Relaxed structures from a DFT study of TiCl4 adsorbed on amorphous Al2O3 with 7.2 OH per nm²

They can include metastable forms and reference structures, such as a clean host or a free molecule. Learned potentials proposed many of the starting structures, and made any amorphous part.

A slab (Al36Cl4H14O61Ti), relaxed in r2SCAN+rVV10 with the first 52 atoms held:
116
Lattice="10.3634 0 0 -0.0736 10.699 0 0 0 33" pbc="T T F"
H 0.559 4.656 5
H 9.607 0.713 5.199
H 5.632 10.403 5.731
O 0.467 5.129 5.829
O 9.748 10.666 5.761
H 9.216 6.821 6.071
O 5.081 10.394 6.52
H 5.85 3.325 6.611
H 1.074 0.032 6.696
O 8.667 6.339 6.703
O 9.895 2.857 6.856
O 7.309 9.059 6.923
O 7.394 1.112 7.008
O 5.21 2.731 7.013
O 2.407 3.369 7.13
Al 9.449 4.684 7.081
Al 1.776 5.05 7.104
O 2.843 6.349 7.106
Al 8.641 10.293 7.097
O 1.708 0.529 7.281
Al 1.059 2.227 7.485
Al 5.694 1.061 7.626
O 7.882 4.029 7.639
O 9.609 8.793 7.656
Al 5.698 9.097 7.78
Al 8.473 2.212 7.85
Al 8.071 7.673 7.858
O 3.776 9.044 8.201
Al 3.864 3.176 8.336
O 0.419 4.942 8.326
O 9.387 0.712 8.424
Al 3.141 7.388 8.432
O 4.031 1.361 8.509
O 6.329 7.542 8.528
Al 2.936 10.63 8.5
O 5.972 10.427 8.972
Al 6.879 4.149 9.114
O 0.801 2.328 9.245
O 5.134 4.168 9.174
Al 10.305 8.272 9.16
O 1.593 7.613 9.329
O 9.011 7.104 9.36
O 7.605 2.534 9.503
O 2.728 4.054 9.619
Al 0.226 0.58 9.739
O 4.096 6.629 9.674
Al 0.954 4.024 9.782
O 1.936 10.629 9.955
O 7.274 5.504 10.122
Al 5.875 6.843 10.183
O 9.971 9.604 10.252
Al 4.009 4.947 10.604
Al 5.894 10.118 10.639
Al 8.886 5.948 10.689
O 10.029 4.551 10.92
Al 8.025 1.811 11.085
Al 2.005 7.245 11.089
O 9.747 1.305 11.226
O 6.388 8.46 11.209
O 4.404 10.552 11.493
O 6.896 0.55 11.576
O 2.479 5.623 11.609
O 5.248 5.967 11.608
O 0.28 7.415 11.654
Al 2.579 10.394 11.672
O 4.465 3.598 11.834
Al 10.123 9.117 11.892
O 2.76 8.528 12.042
O 7.639 3.124 12.175
O 2.319 1.45 12.282
O 8.599 5.945 12.493
O 0.916 10.211 12.523
Al 0.45 1.183 12.711
Al 9.626 4.378 12.747
Al 6.011 3.356 12.778
Al 3.492 2.567 12.905
Al 7.099 8.545 12.893
Al 5.399 0.237 13.033
O 8.851 8.62 12.967
O 0.262 2.925 13.236
Al 5.151 6.162 13.31
Al 2.263 5.36 13.386
O 5.108 1.911 13.489
O 0.526 5.482 13.487
Al 9.981 7.035 13.453
H 1.16 3.26 13.595
O 6.504 7.176 13.802
O 6.706 10.054 13.816
O 2.585 3.702 13.938
O 6.07 4.741 13.895
O 3.524 6.564 13.855
Al 2.892 8.327 13.92
O 4 9.921 13.883
O 9.485 0.932 13.985
Al 7.644 5.66 14.087
O 1.025 8.007 14.157
O 8.643 4.151 14.318
Al 8.114 10.68 14.731
Al 9.258 2.561 14.784
O 8.877 6.736 14.936
H 3.994 10.004 14.856
H 0.934 8.241 15.091
Cl 2.055 1.041 15.42
H 8.611 7.583 15.354
O 7.823 1.61 15.53
O 3.042 8.59 15.671
O 8.542 9.399 15.813
H 7.051 1.93 16.006
O 0.137 3.104 15.98
H 10.246 4.004 16.233
Ti 2.231 3.143 16.296
H 3.074 7.833 16.256
Cl 4.483 3.217 16.404
Cl 1.887 5.422 16.423
H 8.987 9.583 16.641
Cl 1.943 2.663 18.422

A slab (Al36Cl4H14O61Ti), relaxed in r2SCAN+rVV10 with the first 52 atoms held:
116
Lattice="10.3634 0 0 -0.0736 10.699 0 0 0 33" pbc="T T F"
H 0.559 4.656 5
H 9.607 0.713 5.199
H 5.632 10.403 5.731
O 0.467 5.129 5.829
O 9.748 10.666 5.761
H 9.216 6.821 6.071
O 5.081 10.394 6.52
H 5.85 3.325 6.611
H 1.074 0.032 6.696
O 8.667 6.339 6.703
O 9.895 2.857 6.856
O 7.309 9.059 6.923
O 7.394 1.112 7.008
O 5.21 2.731 7.013
O 2.407 3.369 7.13
Al 9.449 4.684 7.081
Al 1.776 5.05 7.104
O 2.843 6.349 7.106
Al 8.641 10.293 7.097
O 1.708 0.529 7.281
Al 1.059 2.227 7.485
Al 5.694 1.061 7.626
O 7.882 4.029 7.639
O 9.609 8.793 7.656
Al 5.698 9.097 7.78
Al 8.473 2.212 7.85
Al 8.071 7.673 7.858
O 3.776 9.044 8.201
Al 3.864 3.176 8.336
O 0.419 4.942 8.326
O 9.387 0.712 8.424
Al 3.141 7.388 8.432
O 4.031 1.361 8.509
O 6.329 7.542 8.528
Al 2.936 10.63 8.5
O 5.972 10.427 8.972
Al 6.879 4.149 9.114
O 0.801 2.328 9.245
O 5.134 4.168 9.174
Al 10.305 8.272 9.16
O 1.593 7.613 9.329
O 9.011 7.104 9.36
O 7.605 2.534 9.503
O 2.728 4.054 9.619
Al 0.226 0.58 9.739
O 4.096 6.629 9.674
Al 0.954 4.024 9.782
O 1.936 10.629 9.955
O 7.274 5.504 10.122
Al 5.875 6.843 10.183
O 9.971 9.604 10.252
Al 4.009 4.947 10.604
Al 5.883 10.12 10.641
Al 8.89 5.937 10.7
O 10.055 4.555 10.943
Al 8.015 1.809 11.09
Al 1.994 7.272 11.083
O 9.735 1.304 11.213
O 6.373 8.456 11.203
O 4.389 10.548 11.501
O 6.885 0.546 11.582
O 2.474 5.646 11.574
O 5.24 5.969 11.614
O 0.281 7.433 11.669
Al 2.555 10.391 11.683
O 4.486 3.598 11.814
Al 10.103 9.136 11.899
O 2.756 8.527 12.063
O 7.62 3.108 12.188
O 2.303 1.443 12.273
O 8.614 5.935 12.505
O 0.899 10.228 12.526
Al 0.406 1.212 12.721
Al 3.509 2.535 12.812
Al 6.013 3.349 12.796
Al 9.681 4.361 12.798
Al 7.08 8.532 12.883
Al 5.368 0.228 13.045
O 8.83 8.618 12.964
O 0.198 2.893 13.327
Al 2.25 5.399 13.318
Al 5.145 6.156 13.317
O 5.08 1.91 13.492
O 0.541 5.513 13.527
Al 9.964 7.052 13.461
H 1.563 3.331 13.73
O 2.537 3.696 13.782
O 6.497 7.164 13.8
O 6.65 10.019 13.814
O 6.048 4.731 13.916
O 3.507 6.543 13.868
Al 2.873 8.334 13.94
O 3.919 9.973 13.902
O 9.437 0.855 13.967
Al 7.645 5.651 14.093
O 1.01 8.031 14.18
O 8.637 4.165 14.351
Al 9.249 2.529 14.708
Al 8.058 10.659 14.728
O 8.862 6.753 14.943
H 3.905 10.084 14.87
H 0.909 8.26 15.114
O 7.75 1.61 15.442
H 8.58 7.597 15.357
Cl 1.831 0.941 15.589
O 3.067 8.55 15.688
O 8.452 9.389 15.838
H 7.017 1.935 15.97
O 10.302 2.981 16.145
H 10.043 3.896 16.337
H 3.089 7.786 16.265
H 8.943 9.578 16.639
Cl 4.134 2.944 16.711
Cl 1.736 5.157 16.717
Ti 1.882 2.874 16.783
Cl 1.513 2.313 18.851

A slab (Al36Cl4H14O61Ti), relaxed in r2SCAN+rVV10 with the first 52 atoms held:
116
Lattice="10.3634 0 0 -0.0736 10.699 0 0 0 33" pbc="T T F"
H 0.559 4.656 5
H 9.607 0.713 5.199
H 5.632 10.403 5.731
O 0.467 5.129 5.829
O 9.748 10.666 5.761
H 9.216 6.821 6.071
O 5.081 10.394 6.52
H 5.85 3.325 6.611
H 1.074 0.032 6.696
O 8.667 6.339 6.703
O 9.895 2.857 6.856
O 7.309 9.059 6.923
O 7.394 1.112 7.008
O 5.21 2.731 7.013
O 2.407 3.369 7.13
Al 9.449 4.684 7.081
Al 1.776 5.05 7.104
O 2.843 6.349 7.106
Al 8.641 10.293 7.097
O 1.708 0.529 7.281
Al 1.059 2.227 7.485
Al 5.694 1.061 7.626
O 7.882 4.029 7.639
O 9.609 8.793 7.656
Al 5.698 9.097 7.78
Al 8.473 2.212 7.85
Al 8.071 7.673 7.858
O 3.776 9.044 8.201
Al 3.864 3.176 8.336
O 0.419 4.942 8.326
O 9.387 0.712 8.424
Al 3.141 7.388 8.432
O 4.031 1.361 8.509
O 6.329 7.542 8.528
Al 2.936 10.63 8.5
O 5.972 10.427 8.972
Al 6.879 4.149 9.114
O 0.801 2.328 9.245
O 5.134 4.168 9.174
Al 10.305 8.272 9.16
O 1.593 7.613 9.329
O 9.011 7.104 9.36
O 7.605 2.534 9.503
O 2.728 4.054 9.619
Al 0.226 0.58 9.739
O 4.096 6.629 9.674
Al 0.954 4.024 9.782
O 1.936 10.629 9.955
O 7.274 5.504 10.122
Al 5.875 6.843 10.183
O 9.971 9.604 10.252
Al 4.009 4.947 10.604
Al 5.892 10.127 10.645
Al 8.887 5.939 10.714
O 10.03 4.531 10.924
Al 8.038 1.817 11.089
Al 2 7.255 11.074
O 9.743 1.294 11.221
O 6.376 8.452 11.204
O 4.388 10.54 11.505
O 6.877 0.586 11.567
O 2.494 5.639 11.58
O 5.235 5.973 11.612
O 0.269 7.415 11.626
Al 2.55 10.375 11.683
O 4.536 3.556 11.753
Al 10.101 9.119 11.897
O 2.746 8.52 12.055
O 2.3 1.421 12.316
O 7.723 3.091 12.274
O 8.588 5.909 12.527
O 0.894 10.213 12.527
Al 0.394 1.197 12.735
Al 3.537 2.526 12.754
Al 6.045 3.315 12.768
Al 9.634 4.326 12.783
Al 7.081 8.476 12.886
O 8.832 8.577 12.96
Al 5.359 0.206 13.055
Al 2.25 5.397 13.333
Al 5.153 6.136 13.314
O 0.133 2.856 13.368
O 0.535 5.469 13.421
Al 9.959 6.993 13.383
O 5.086 1.898 13.48
O 2.616 3.695 13.751
O 6.501 7.136 13.845
O 6.65 9.982 13.767
H 1.691 3.333 13.882
O 6.033 4.686 13.861
O 3.518 6.548 13.866
Al 2.853 8.32 13.934
O 3.913 9.969 13.913
O 9.495 0.776 14.044
O 1.005 7.968 14.133
Al 7.564 5.63 14.303
O 8.728 4.233 14.477
Al 9.189 2.483 14.694
Al 8.051 10.593 14.713
H 3.916 10.003 14.889
O 8.993 6.698 14.962
H 0.882 8.126 15.081
O 7.635 1.574 15.281
H 8.733 7.545 15.408
O 3.004 8.611 15.674
O 8.38 9.298 15.797
H 6.956 1.914 15.868
O 9.906 3.002 16.24
Cl 1.448 5.274 16.249
H 2.931 7.901 16.313
Ti 9.553 5.055 16.635
Cl 7.111 5.27 16.615
H 8.747 9.327 16.682
H 10.124 2.506 17.032
Cl 9.707 7.084 17.747
Cl 9.445 4.157 18.704

A slab (Al36Cl4H14O61Ti), relaxed in r2SCAN+rVV10 with the first 52 atoms held:
116
Lattice="10.3634 0 0 -0.0736 10.699 0 0 0 33" pbc="T T F"
H 0.559 4.656 5
H 9.607 0.713 5.199
H 5.632 10.403 5.731
O 0.467 5.129 5.829
O 9.748 10.666 5.761
H 9.216 6.821 6.071
O 5.081 10.394 6.52
H 5.85 3.325 6.611
H 1.074 0.032 6.696
O 8.667 6.339 6.703
O 9.895 2.857 6.856
O 7.309 9.059 6.923
O 7.394 1.112 7.008
O 5.21 2.731 7.013
O 2.407 3.369 7.13
Al 9.449 4.684 7.081
Al 1.776 5.05 7.104
O 2.843 6.349 7.106
Al 8.641 10.293 7.097
O 1.708 0.529 7.281
Al 1.059 2.227 7.485
Al 5.694 1.061 7.626
O 7.882 4.029 7.639
O 9.609 8.793 7.656
Al 5.698 9.097 7.78
Al 8.473 2.212 7.85
Al 8.071 7.673 7.858
O 3.776 9.044 8.201
Al 3.864 3.176 8.336
O 0.419 4.942 8.326
O 9.387 0.712 8.424
Al 3.141 7.388 8.432
O 4.031 1.361 8.509
O 6.329 7.542 8.528
Al 2.936 10.63 8.5
O 5.972 10.427 8.972
Al 6.879 4.149 9.114
O 0.801 2.328 9.245
O 5.134 4.168 9.174
Al 10.305 8.272 9.16
O 1.593 7.613 9.329
O 9.011 7.104 9.36
O 7.605 2.534 9.503
O 2.728 4.054 9.619
Al 0.226 0.58 9.739
O 4.096 6.629 9.674
Al 0.954 4.024 9.782
O 1.936 10.629 9.955
O 7.274 5.504 10.122
Al 5.875 6.843 10.183
O 9.971 9.604 10.252
Al 4.009 4.947 10.604
Al 5.879 10.118 10.641
Al 8.893 5.931 10.706
O 10.068 4.556 10.959
Al 8.017 1.809 11.094
Al 1.99 7.282 11.081
O 9.74 1.306 11.218
O 6.37 8.45 11.191
O 4.383 10.54 11.509
O 6.876 0.548 11.583
O 2.474 5.656 11.562
O 5.234 5.975 11.618
O 0.283 7.441 11.674
Al 2.548 10.4 11.663
O 4.49 3.604 11.801
Al 10.104 9.147 11.906
O 2.751 8.535 12.07
O 2.302 1.453 12.237
O 7.609 3.103 12.19
O 8.623 5.932 12.514
O 0.909 10.236 12.535
Al 0.405 1.222 12.746
Al 3.503 2.543 12.784
Al 6.008 3.347 12.799
Al 9.704 4.362 12.833
Al 7.073 8.512 12.87
Al 5.375 0.238 13.039
O 8.822 8.62 12.957
Al 2.253 5.404 13.293
Al 5.139 6.152 13.322
O 0.179 2.884 13.383
O 5.06 1.914 13.478
Al 9.951 7.056 13.464
O 0.556 5.529 13.551
O 2.59 3.727 13.774
O 6.492 7.154 13.801
O 6.62 9.983 13.795
O 9.41 0.822 13.944
H 1.663 3.341 13.893
O 6.037 4.726 13.924
O 3.495 6.553 13.874
Al 2.845 8.329 13.94
O 3.912 9.993 13.944
Al 7.644 5.642 14.108
O 0.986 8.055 14.184
O 8.634 4.163 14.357
H 2.632 0.432 14.667
Al 9.173 2.5 14.685
Al 8.024 10.639 14.704
O 8.853 6.763 14.94
H 4.086 9.934 14.909
O 2.064 1.127 15.056
H 0.836 8.366 15.086
O 7.611 1.6 15.289
H 8.571 7.6 15.367
O 3.043 8.601 15.682
O 8.433 9.396 15.838
H 6.897 1.874 15.871
H 3.009 7.893 16.324
Cl 10.274 2.57 16.615
H 8.84 9.614 16.678
Cl 4.545 0.891 16.782
Ti 2.407 1.63 16.761
Cl 2.903 3.752 17.19
Cl 1.623 0.314 18.347
